Relaxed structures: amorphous Ge23Sb21Se56

A learned potential made each cell by melting and quenching, and DFT then relaxed it at 0 K.

A cell of the glass, with its volume free (Ge22Sb20Se54), relaxed in r2SCAN+rVV10:
96
Lattice="14.0793 0 0 0 14.0793 0 0 0 14.0793" pbc="T T T"
Sb 9.35 9.137 0.04
Se 1.615 9.742 0.332
Sb 4.773 8.536 0.532
Sb 3.05 5.365 0.586
Sb 6.483 1.006 0.694
Sb 1.861 1.495 0.696
Se 8.624 11.535 0.715
Se 6.467 3.587 1.074
Se 11.94 9.278 1.506
Se 1.121 3.963 1.691
Sb 2.496 11.587 2.012
Se 6.47 7.23 2.055
Se 4.927 10.621 2.115
Ge 13.079 11.398 2.194
Se 10.129 2.266 2.261
Se 2.803 7.244 2.398
Se 3.718 1.253 2.466
Se 10.228 5.949 2.682
Sb 8.394 0.37 2.797
Se 0.12 0.541 2.987
Ge 6.832 3.818 3.428
Sb 9.456 8.301 3.472
Ge 4.791 6.87 3.722
Se 0.839 10.097 3.787
Se 13.607 6.561 3.915
Se 11.372 12.464 3.904
Ge 1.411 5.02 4.109
Ge 2.184 0.685 4.202
Se 4.791 4.615 4.437
Ge 8.869 4.971 4.388
Se 6.822 1.662 4.475
Se 8.139 11.174 4.939
Ge 13.162 13.64 4.941
Se 7.91 7.034 5.235
Se 11.33 8.996 5.189
Se 2.998 12.704 5.166
Sb 13.091 4.406 5.256
Se 4.226 8.432 5.419
Ge 0.732 11.834 5.448
Sb 10.02 1.191 5.882
Se 1.834 2.074 6.07
Ge 10.368 11.211 6.246
Sb 6.912 13.001 6.398
Se 12.439 0.978 6.777
Sb 9.822 4.043 6.799
Sb 0.414 8.153 6.871
Sb 6.986 9.36 7.002
Ge 10.384 7.662 7.162
Se 0.481 5.182 7.336
Ge 3.991 6.722 7.304
Sb 3.899 1.122 7.43
Se 7.225 4.184 7.406
Se 0.112 10.856 7.501
Se 9.074 13.685 7.734
Se 5.747 11.421 8.078
Se 9.25 9.646 8.293
Se 3.616 3.454 8.585
Ge 12.431 5.397 8.62
Se 12.558 7.997 8.624
Se 2.297 8.059 8.72
Se 5.791 7.665 8.953
Ge 2.525 10.777 8.992
Ge 7.2 5.73 9.211
Se 2.613 13.885 9.326
Se 6.419 1.048 9.411
Se 13.561 2.59 9.693
Se 9.769 2.706 10.091
Se 9.231 6.633 10.056
Ge 5.215 2.896 10.24
Se 11.6 13.336 10.169
Ge 11.74 1.551 10.779
Se 0.613 10.878 10.79
Se 2.215 5.127 10.903
Se 7.922 12.093 10.911
Sb 4.66 13.764 11.002
Se 6.389 4.703 11.169
Ge 10.186 4.784 11.23
Se 12.334 5.852 11.23
Se 4.113 10.162 11.264
Ge 13.845 13.222 11.547
Sb 1.022 3.006 11.849
Se 10.525 9.82 11.896
Se 4.274 2.006 12.22
Ge 10.027 12.403 12.377
Ge 2.315 10.991 12.492
Sb 1.413 6.802 12.739
Se 6.916 8.835 12.819
Se 8.339 1.007 12.945
Sb 6.571 11.461 12.948
Se 12.041 1.719 13.18
Ge 12.803 9.712 13.174
Se 2.862 13.118 13.349
Se 9.484 4.771 13.483
Sb 13.435 4.863 13.453
Se 12.833 12.2 13.558
Ge 9.882 2.467 13.969

A cell of the glass, with its volume free (Ge24Sb22Se58), relaxed in r2SCAN+rVV10:
104
Lattice="14.6818 0 0 0 14.6818 0 0 0 14.6818" pbc="T T T"
Ge 5.21 3.24 0.208
Sb 1.612 12.589 0.199
Se 6.98 13.357 0.26
Se 11.357 6.283 0.648
Sb 9.709 2.999 1.088
Se 1.081 0.324 1.247
Se 12.538 3.026 1.381
Se 3.583 4.481 1.441
Se 7.285 5.953 1.527
Se 6.848 2.387 1.74
Ge 9.394 6.902 1.862
Se 14.243 11.616 1.871
Se 3.41 11.88 1.927
Ge 9.601 9.322 2.022
Sb 5.73 0.032 2.154
Ge 14.411 13.812 2.795
Se 12.106 14.207 2.841
Sb 2.12 2.878 2.94
Sb 7.463 10.703 2.968
Se 1.218 8.491 3.12
Se 9.175 12.604 3.18
Se 11.659 9.456 3.292
Ge 12.025 1.822 3.359
Ge 1.422 10.92 3.573
Se 9.751 2.279 3.709
Se 4.593 7.54 3.773
Se 9.715 6.042 4.021
Se 3.837 1.443 4.278
Sb 7.649 14.333 4.389
Se 6.219 4.336 4.611
Ge 11.406 7.568 4.7
Se 0.919 13.981 4.865
Se 13.583 2.427 5.038
Se 13.442 6.378 4.971
Ge 2.702 8.233 4.952
Se 2.139 4.464 5.084
Se 5.7 12.749 5.136
Se 7.944 9.614 5.263
Ge 4.261 3.472 5.535
Sb 6.182 6.751 5.663
Se 14.106 10.405 5.838
Se 3.3 10.41 5.894
Sb 12.078 4.327 6.014
Ge 14.207 12.762 6.37
Se 12.099 13.692 6.603
Sb 10.892 11.34 6.703
Se 10.453 8.135 6.833
Sb 6.823 11.297 6.98
Se 8.628 5.136 7.063
Sb 2.015 6.732 7.128
Ge 1.376 10.449 7.303
Se 6.8 1.438 7.501
Se 10.378 1.804 7.479
Se 8.873 12.837 7.489
Se 4.522 6.428 7.701
Ge 4.661 2.509 7.761
Se 3.352 0.543 8.051
Sb 0.548 2.384 8.099
Ge 8.459 3.013 8.101
Se 13.412 4.286 8.281
Se 0.909 12.541 8.327
Sb 12.417 7.944 8.481
Se 1.511 8.713 8.851
Se 13.246 0.716 9.267
Ge 8.941 5.908 9.296
Se 7.488 7.755 9.351
Ge 11.515 2.616 9.573
Sb 11.229 10.463 9.554
Se 5.875 12.854 9.737
Se 4.424 3.628 9.804
Se 11.186 6.212 10.039
Se 8.399 3.807 10.361
Ge 7.87 11.46 10.363
Sb 11.026 13.532 10.433
Sb 3.781 1.18 10.594
Se 1.072 3.044 10.567
Sb 6.609 0.399 10.781
Sb 13.669 10.6 11.029
Ge 8.663 8.884 11.195
Sb 4.289 9.587 11.169
Ge 14.162 1.461 11.374
Se 3.982 7.009 11.367
Se 14.257 6.519 11.788
Se 8.992 12.897 11.996
Se 0.321 14.062 12.166
Se 6.617 10.003 12.35
Se 8.951 6.697 12.631
Ge 13.087 8.478 12.569
Se 12.689 2.691 12.667
Sb 12.711 12.822 12.68
Se 3.848 12.754 12.914
Se 5.874 4.58 13.102
Ge 5.634 14.36 13.224
Se 2.781 9.729 13.374
Ge 10.855 7.86 13.626
Sb 3.409 7.212 13.899
Se 4.032 1.36 14.033
Ge 6.677 6.861 13.971
Sb 0.513 6.395 14.213
Se 9.867 0.826 14.503
Ge 12.375 0.931 14.453
Se 10.113 10.013 14.485
Ge 4.861 11.096 14.56
Se 14.266 8.787 14.659

A cell of the glass, with its volume free (Ge22Sb20Se54), relaxed in r2SCAN+rVV10:
96
Lattice="14.0871 0 0 0 14.0871 0 0 0 14.0871" pbc="T T T"
Ge 11.739 0.746 0.061
Sb 11.379 3.482 0.059
Ge 13.107 6.572 0.262
Se 13.242 11.146 0.347
Se 2.713 1.999 0.588
Se 6.767 2.921 0.738
Se 8.623 5.791 0.679
Se 9.277 9.72 0.688
Se 5.524 8.375 0.781
Se 13.845 3.878 0.886
Ge 6.997 10.282 0.946
Se 1.077 7.371 1.742
Se 2.892 11.307 1.669
Se 12.969 0.283 2.112
Se 5.323 0.131 2.375
Se 4.192 5.371 2.369
Se 11.399 7.446 2.357
Se 8.981 0.021 2.47
Sb 2.792 0.475 2.822
Se 10.856 3.384 2.81
Ge 7.019 3.891 2.987
Ge 5.256 7.445 3.013
Sb 13.669 10.926 2.955
Ge 1.913 5.565 3.193
Se 6.871 11.008 3.198
Ge 13.454 8.223 3.327
Sb 0.073 3.52 3.435
Ge 4.499 10.878 3.397
Ge 11.125 13.558 3.376
Se 11.151 11.18 3.538
Ge 10.587 5.716 4.026
Se 7.448 7.188 4.022
Sb 8.828 2.108 4.103
Se 3.828 8.8 4.366
Se 3.026 2.391 4.599
Ge 5.4 2.875 4.638
Se 4.138 12.667 4.963
Se 12.771 5.093 5.16
Se 2.072 6.353 5.406
Se 11.546 0.491 5.453
Ge 13.918 7.25 5.651
Se 10.791 8.078 5.765
Se 0.41 13.265 5.939
Se 6.459 1.116 5.999
Ge 7.124 5.925 6.054
Se 8.905 4.337 6.339
Se 5.125 4.693 6.324
Ge 8.751 9.4 6.549
Ge 2.418 12.192 6.614
Se 2.087 9.908 6.938
Sb 10.677 12.519 6.888
Se 6.057 11.093 7.333
Se 7.377 7.523 7.793
Sb 12.248 8.794 7.752
Sb 4.586 9.001 7.751
Sb 7.367 2.712 7.865
Sb 2.215 1.46 7.962
Sb 13.164 12.183 7.96
Se 9.523 1.234 8.449
Se 1.852 5.359 8.561
Se 3.197 13.21 8.58
Se 9.976 9.912 8.73
Se 12.323 6.419 8.946
Se 13.976 1.356 9.118
Ge 0.429 6.795 9.926
Sb 6.862 11.058 9.858
Se 3.774 2.185 9.968
Se 5.366 5.659 9.98
Se 6.427 13.664 9.999
Sb 9.459 7.016 10.145
Ge 3.309 4.525 10.211
Sb 1.29 9.439 10.255
Se 4.634 9.705 10.313
Ge 8.708 0.146 10.407
Se 9.174 4.389 10.429
Sb 6.798 3.787 11.15
Se 12.988 10.041 11.052
Se 10.116 12.455 11.07
Sb 0.705 2.025 11.483
Se 12.861 3.805 11.581
Se 7.39 7.783 11.777
Se 2.393 12.528 12.132
Ge 0.294 5.741 12.174
Se 11.016 7.446 12.26
Se 8.806 1.431 12.425
Se 2.502 4.795 12.438
Se 13.297 14.085 12.403
Se 1.916 8.64 12.696
Ge 13.58 9.022 13.216
Sb 3.832 10.725 13.309
Se 6.424 11.884 13.393
Ge 9.033 7.738 13.478
Sb 6.381 5.306 13.551
Sb 9.57 13.244 13.559
Sb 5.011 1.025 14.056
Ge 0.95 13.143 14.057

A cell of the glass, with its volume free (Ge24Sb22Se58), relaxed in r2SCAN+rVV10:
104
Lattice="14.6408 0 0 0 14.6408 0 0 0 14.6408" pbc="T T T"
Se 0.815 3.211 0.157
Se 9.857 11.974 0.192
Sb 14.334 5.629 0.332
Sb 13.544 11.622 0.346
Se 13.94 14.258 0.651
Se 8.873 1.038 0.895
Se 1.362 11.106 0.914
Se 4.156 7.696 1.219
Se 11.284 8.466 1.304
Ge 1.651 13.466 1.26
Se 12.155 4.574 1.408
Sb 7.383 4.958 1.499
Ge 3.674 5.393 1.602
Se 5.64 13.608 1.603
Sb 8.964 9.432 2.045
Sb 8.013 13.941 2.619
Se 12.676 11.854 2.832
Se 9.215 3.915 2.936
Se 1.672 5.554 2.876
Sb 3.958 1.967 2.954
Ge 12.416 9.469 3.11
Se 5.312 4.572 3.186
Se 7.907 7.226 3.208
Se 14.577 8.652 3.225
Se 2.754 14.173 3.32
Se 14.461 1.994 3.487
Ge 10.251 6.118 3.731
Se 11.007 0.276 4.215
Sb 1.836 3.346 4.331
Se 13.329 5.582 4.352
Se 7.166 0.969 4.457
Ge 12.471 3.231 4.498
Ge 10.575 12.46 4.649
Se 6.985 10.772 4.659
Sb 0.624 13.731 4.821
Se 11.115 9.174 5.046
Se 1.823 11.403 5.204
Ge 0.143 9.732 5.415
Ge 7.776 8.57 5.462
Ge 9.201 0.711 5.651
Se 5.43 7.682 5.972
Ge 7.921 4.005 6.086
Se 1.619 7.915 6.136
Se 9.849 5.601 6.294
Sb 5.007 10.377 6.322
Se 12.546 12.458 6.399
Sb 0.167 5.369 6.465
Se 13.673 2.76 6.713
Se 8.866 13.228 6.792
Se 4.369 13.979 6.777
Sb 2.017 0.409 7.047
Ge 12.661 9.864 6.956
Se 9.386 2.352 7.308
Sb 9.556 7.862 7.599
Se 4.673 3.12 7.719
Se 12.883 6.773 7.764
Sb 5.946 0.914 8.118
Ge 10.888 12.966 8.079
Ge 6.584 4.619 8.192
Ge 5.394 6.864 8.331
Se 6.639 10.56 8.3
Se 0.961 13.091 8.372
Se 3.19 5.964 8.631
Ge 1.876 7.931 8.553
Sb 12.671 3.696 8.915
Se 10.218 10.878 8.984
Se 3.121 9.854 9.131
Ge 5.379 9.025 9.625
Se 0.358 4.513 9.682
Se 13.365 1.17 9.774
Se 8.461 7.157 9.893
Sb 14.239 7.327 9.937
Se 13.995 10.213 9.927
Sb 11.006 0.118 10.154
Se 6.975 3.741 10.419
Ge 2.029 13.605 10.395
Ge 4.812 0.429 10.566
Se 2.509 1.31 10.603
Sb 9.33 4.798 10.635
Ge 11.867 10.78 10.702
Se 4.218 12.743 10.685
Se 7.68 11.217 11.605
Se 11.601 12.903 11.835
Sb 3.263 4.798 11.887
Se 0.457 12.755 11.948
Ge 6.33 9.097 11.963
Sb 14.24 2.48 12.242
Se 11.112 9.231 12.328
Se 5.406 6.238 12.415
Se 6.013 1.047 12.542
Se 12.964 5.523 12.647
Se 1.822 6.851 12.648
Se 4.223 9.983 12.954
Ge 0.578 0.122 13.202
Ge 9.169 10.346 13.214
Se 11.898 1.893 13.267
Se 9.126 4.633 13.292
Ge 3.892 7.752 13.519
Sb 8.778 14.072 13.534
Sb 6.025 13.264 13.702
Ge 11.412 4.174 13.827
Se 2.76 0.144 14.234
Se 7.939 8.668 14.41
Sb 3.445 3.377 14.459

A cell of the glass, with its volume free (Ge22Sb20Se54), relaxed in r2SCAN+rVV10:
96
Lattice="14.0808 0 0 0 14.0808 0 0 0 14.0808" pbc="T T T"
Se 5.748 4.311 0.195
Ge 8.447 11.017 0.301
Se 8.637 2.032 0.385
Ge 5.433 8.613 0.78
Sb 10.401 13.428 1.125
Ge 8.18 4.509 1.216
Se 0.379 8.937 1.173
Sb 1.784 14.06 1.177
Se 4.121 10.54 1.425
Ge 12.424 1.284 1.491
Se 1.276 5.132 1.476
Ge 2.17 7.35 1.5
Se 2.829 2.284 1.758
Se 11.979 11.465 1.967
Sb 11.238 3.695 2.135
Sb 13.02 6.019 2.113
Se 10.094 7.992 2.264
Se 5.903 0.104 2.489
Se 6.306 7.207 2.499
Ge 7.866 1.417 2.582
Se 7.537 10.953 2.697
Ge 8.016 8.73 3.184
Se 13.753 0.687 3.439
Se 7.367 3.544 3.485
Se 9.652 0.214 3.561
Se 2.954 7.919 3.581
Sb 4.435 1.877 3.727
Sb 0.156 8.702 3.798
Ge 13.124 12.506 3.798
Sb 11.224 9.554 4.068
Se 1.044 11.213 4.179
Se 2.856 14.073 4.59
Se 11.037 3.456 4.751
Sb 9.466 5.561 5.018
Se 0.368 4.888 5.069
Se 4.959 10.783 5.271
Se 7.952 8.601 5.584
Se 11.815 12.278 5.748
Sb 7.509 11.219 5.845
Se 11.538 7.149 5.914
Ge 4.393 12.961 5.985
Se 6.437 0.141 6.199
Se 5.212 6.64 6.548
Se 1.99 8.117 6.696
Sb 2.231 5.5 6.84
Se 0.029 1.757 6.893
Sb 0.094 12.031 6.934
Sb 12.913 4.098 6.981
Se 8.695 4.77 7.345
Se 3.979 2.655 7.463
Sb 10.017 7.877 7.959
Sb 4.218 8.577 8.007
Sb 13.585 9.328 8
Se 3.213 12.694 8.035
Ge 6.538 5.635 8.31
Ge 7.057 13.551 8.432
Se 7.12 11.179 8.495
Se 9.177 0.47 8.649
Ge 3.538 0.847 8.846
Se 11.148 10.055 8.791
Se 0.649 4.962 8.924
Ge 5.991 3.11 9.139
Ge 13.879 1.204 9.166
Se 12.981 13.079 9.268
Se 7.162 7.701 9.487
Se 11.228 6.156 9.648
Se 1.361 10.224 9.598
Se 3.416 7.057 10.085
Se 5.534 0.273 10.163
Ge 13.657 6.954 10.164
Se 12.43 2.704 10.285
Se 1.838 1.44 10.436
Se 4.389 3.577 11.083
Sb 9.077 0.059 11.247
Ge 1.987 12.468 11.211
Se 7.945 3.694 11.395
Ge 5.557 7.678 11.395
Se 3.929 10.599 11.484
Ge 2.008 8.757 11.557
Sb 9.961 7.305 11.725
Sb 10.161 11.569 11.805
Ge 12.458 12.784 11.761
Ge 6.033 5.169 11.947
Sb 11.552 1.211 12.206
Se 0.224 5.643 12.179
Sb 6.302 2.154 12.777
Se 11.945 8.591 12.793
Se 0.221 11.824 12.908
Se 10.58 5.137 13.012
Se 3.47 13.803 13.17
Se 6.838 12.565 13.323
Se 7.287 8.958 13.402
Ge 4.644 11.712 13.513
Ge 12.57 6.406 13.589
Se 3.788 7.227 13.798
Se 0.115 1.536 13.936

A cell of the glass, with its volume free (Ge24Sb22Se58), relaxed in r2SCAN+rVV10:
104
Lattice="14.5477 0 0 0 14.5477 0 0 0 14.5477" pbc="T T T"
Sb 10.911 10.951 0.067
Sb 13.089 0.295 0.253
Se 0.263 12.877 0.341
Sb 6.558 8.12 0.387
Ge 14.529 10.092 0.756
Sb 4.425 3.82 0.883
Se 11.248 6.806 0.913
Se 8.196 5.405 0.986
Se 5.305 10.328 0.962
Se 8.202 12.847 1.091
Se 0.894 1.441 1.33
Ge 11.651 4.504 1.454
Se 5.868 1.679 1.601
Ge 9.359 3.365 1.554
Ge 0.815 3.755 1.598
Se 14.462 7.562 1.68
Se 9.119 9.192 1.978
Se 12.56 11.182 2.118
Ge 6.198 5.226 2.309
Sb 2.494 7.638 2.383
Se 5.749 7.484 2.816
Se 2.758 4.258 2.919
Se 13.471 4.309 3.009
Sb 2.624 13.992 3.007
Ge 7.592 2.454 3.099
Ge 10.774 7.769 3.054
Sb 7.752 11.21 3.064
Se 2.24 10.21 3.164
Se 4.979 13.113 3.849
Se 11.357 13.991 3.955
Sb 12.942 8.998 4.219
Se 9.766 6.022 4.329
Sb 4.572 1.064 4.416
Se 6.683 4.222 4.394
Ge 9.831 12.19 4.472
Se 7.906 0.708 4.645
Se 2.264 7.012 4.91
Se 1.021 13.575 5.102
Sb 10.341 1.462 5.18
Ge 2.501 9.335 5.352
Ge 11.278 10.566 5.603
Sb 14.264 1.262 5.657
Se 4.754 9.969 5.86
Se 1.624 3.024 6.029
Se 12.928 7.202 6.184
Ge 10.6 6.998 6.342
Se 9.478 9.135 6.407
Se 8.433 12.545 6.41
Ge 3.206 12.706 6.581
Se 0.853 10.205 6.807
Se 4.408 0.351 7.016
Se 12.319 12.024 7.173
Se 12.57 3.696 7.285
Se 6.506 7.027 7.519
Sb 0.335 4.83 7.645
Se 10.326 0.9 7.726
Ge 5.127 8.907 7.942
Ge 10.242 13.052 7.854
Se 14.189 0.283 8.054
Sb 4.348 4.247 8.286
Se 9.829 5.786 8.267
Ge 2.784 1.841 8.379
Se 6.732 3.439 8.826
Sb 8.398 8.08 8.992
Se 2.9 12.463 9.049
Ge 13.221 2.216 9.082
Ge 1.801 10.309 9.09
Se 3.239 8.32 9.2
Se 6.535 10.367 9.231
Sb 12.65 8.977 9.518
Se 0.558 3.515 9.92
Se 13.646 6.573 9.927
Se 9.761 12.171 9.972
Sb 5.645 13.626 10.283
Ge 11.351 5.897 10.511
Se 4.145 1.23 10.677
Se 3.587 4.975 10.705
Ge 6.29 2.292 10.849
Sb 12.254 12.598 10.807
Sb 11.597 1.274 11.003
Se 7.727 0.478 11.249
Se 10.777 8.23 11.178
Sb 14.518 10.234 11.348
Se 0.747 14.141 11.279
Se 7.292 7.211 11.417
Ge 5.878 9.402 11.508
Ge 5.482 5.68 11.934
Sb 14.099 1.61 12.469
Sb 10.29 3.612 12.531
Se 1.512 8.32 12.576
Se 7.902 10.503 12.6
Se 6.624 3.733 12.721
Se 3.102 11.392 12.707
Ge 4.928 12.986 12.826
Se 11.301 13.221 13.188
Ge 1.864 13.356 13.209
Se 12.818 9.487 13.535
Sb 14.279 6.796 13.634
Se 12.524 3.909 13.85
Se 4.491 6.76 13.833
Se 1.356 4.728 14.031
Se 3.694 0.091 14.075
Ge 6.64 11.771 14.141
Se 9.465 1.804 14.343
